Relaxed structures: Ba3InO

In Ba3InO, every Ba atom was replaced by Ca or Sr. Each began in the structure of Ba3InO, and the atoms and the lattice relaxed within its symmetry.

Ba3InO (Pm-3m), relaxed in LDA (Quantum ESPRESSO):
{"group": "Pm-3m", "cell": {"a": 5.363}, "sites": [["Ba", "3c", 0, 0.5, 0.5], ["In", "1a", 0, 0, 0], ["O", "1b", 0.5, 0.5, 0.5]]}

Ba3InO (Pm-3m), relaxed in BEEF-vdW (VASP):
{"group": "Pm-3m", "cell": {"a": 5.548}, "sites": [["Ba", "3c", 0, 0.5, 0.5], ["In", "1a", 0, 0, 0], ["O", "1b", 0.5, 0.5, 0.5]]}

Ba3InO (Pm-3m), relaxed in LAK (VASP):
{"group": "Pm-3m", "cell": {"a": 5.594}, "sites": [["Ba", "3c", 0, 0.5, 0.5], ["In", "1a", 0, 0, 0], ["O", "1b", 0.5, 0.5, 0.5]]}

Ca3InO (Pm-3m), relaxed in BEEF-vdW (VASP):
{"group": "Pm-3m", "cell": {"a": 4.927}, "sites": [["Ca", "3c", 0, 0.5, 0.5], ["In", "1a", 0, 0, 0], ["O", "1b", 0.5, 0.5, 0.5]]}

Ca3InO (Pm-3m), relaxed in LAK (VASP):
{"group": "Pm-3m", "cell": {"a": 4.91}, "sites": [["Ca", "3c", 0, 0.5, 0.5], ["In", "1a", 0, 0, 0], ["O", "1b", 0.5, 0.5, 0.5]]}

Sr3InO (Pm-3m), relaxed in LDA (Quantum ESPRESSO):
{"group": "Pm-3m", "cell": {"a": 5.066}, "sites": [["In", "1a", 0, 0, 0], ["O", "1b", 0.5, 0.5, 0.5], ["Sr", "3c", 0, 0.5, 0.5]]}

Sr3InO (Pm-3m), relaxed in BEEF-vdW (VASP):
{"group": "Pm-3m", "cell": {"a": 5.264}, "sites": [["In", "1a", 0, 0, 0], ["O", "1b", 0.5, 0.5, 0.5], ["Sr", "3c", 0, 0.5, 0.5]]}

Sr3InO (Pm-3m), relaxed in LAK (VASP):
{"group": "Pm-3m", "cell": {"a": 5.266}, "sites": [["In", "1a", 0, 0, 0], ["O", "1b", 0.5, 0.5, 0.5], ["Sr", "3c", 0, 0.5, 0.5]]}

Sr3InO (Pm-3m), held on the lattice of Ba3InO, relaxed in r2SCAN (our DFT code):
{"group": "Pm-3m", "cell": {"a": 5.504}, "sites": [["In", "1a", 0, 0, 0], ["O", "1b", 0.5, 0.5, 0.5], ["Sr", "3c", 0, 0.5, 0.5]]}

Sr3InO (Pm-3m), held on the lattice of Ba3InO, relaxed in LDA (Quantum ESPRESSO):
{"group": "Pm-3m", "cell": {"a": 5.362}, "sites": [["In", "1a", 0, 0, 0], ["O", "1b", 0.5, 0.5, 0.5], ["Sr", "3c", 0, 0.5, 0.5]]}

Sr3InO (Pm-3m), held on the lattice of Ba3InO, relaxed in BEEF-vdW (VASP):
{"group": "Pm-3m", "cell": {"a": 5.548}, "sites": [["In", "1a", 0, 0, 0], ["O", "1b", 0.5, 0.5, 0.5], ["Sr", "3c", 0, 0.5, 0.5]]}

Sr3InO (Pm-3m), held on the lattice of Ba3InO, relaxed in LAK (VASP):
{"group": "Pm-3m", "cell": {"a": 5.594}, "sites": [["In", "1a", 0, 0, 0], ["O", "1b", 0.5, 0.5, 0.5], ["Sr", "3c", 0, 0.5, 0.5]]}
